Relaxed point defects in AgSiCuZnTe4 (I-4)

Each is one defect in a periodic cell, named by the atoms that it adds and removes. Nearby atoms may have rearranged, and its site needn't be the most stable one. Unless it was free, the lattice is the bulk crystal's, which may come from another functional.

One Cu vacancy (Ag8Cu7Si8Te32Zn8), relaxed in r2SCAN+rVV10:
63
Lattice="-12.3055 0 0 0 -12.3055 0 18.4582 18.4582 11.7037" pbc="T T T"
Si -9.217 -9.264 0.028
Si -3.088 -9.195 0.028
Ag -6.152 -6.129 0.004
Si -9.251 -3.08 0.002
Si -3.054 -3.072 0.002
Ag -6.154 -0.023 0.004
Ag -0.068 -6.248 0.076
Ag 0.068 0.095 0.076
Te -7.735 -7.808 1.511
Te -4.535 -4.482 1.517
Te 1.589 -4.516 1.504
Te -7.771 -1.671 1.517
Te -1.589 -1.637 1.504
Te -4.571 1.655 1.511
Te -1.572 -7.967 1.614
Te 1.572 1.815 1.614
Zn -3.027 -6.187 2.874
Cu -6.153 -3.076 2.926
Cu 0 -3.076 2.91
Zn 3.027 0.035 2.874
Cu -6.153 3.076 2.942
Zn 3.042 -6.202 2.978
Zn -3.042 0.05 2.978
Te -1.262 1.504 4.238
Te 1.262 4.648 4.238
Te -1.421 -4.658 4.341
Te 4.748 -4.695 4.335
Te -4.748 -1.458 4.335
Te 1.421 -1.494 4.341
Te 4.714 1.487 4.348
Te -4.714 4.666 4.348
Ag 3.1 -3.077 5.848
Ag 9.206 -3.075 5.848
Si -0.034 -0.012 5.824
Ag -2.981 3.009 5.776
Ag 2.981 3.144 5.776
Si 0.034 6.165 5.824
Si 6.149 0.022 5.85
Si 6.157 6.131 5.85
Te 1.471 1.4 7.334
Te 7.657 1.43 7.343
Te 4.648 4.722 7.343
Te 10.835 4.753 7.334
Te 1.492 7.572 7.367
Te 7.619 7.555 7.372
Te 4.686 10.903 7.372
Te 10.813 10.886 7.367
Zn 12.306 3.076 8.746
Zn 6.153 3.076 8.778
Cu 9.234 6.14 8.771
Cu 3.089 6.158 8.785
Zn 6.153 9.229 8.81
Zn 12.306 9.229 8.778
Cu 3.071 12.318 8.771
Cu 9.216 12.3 8.785
Te 13.979 4.543 10.184
Te 7.799 4.581 10.212
Te 10.649 7.737 10.189
Te 4.476 7.759 10.222
Te 7.83 10.7 10.222
Te 13.962 10.721 10.189
Te 4.507 13.877 10.212
Te 10.632 13.915 10.184
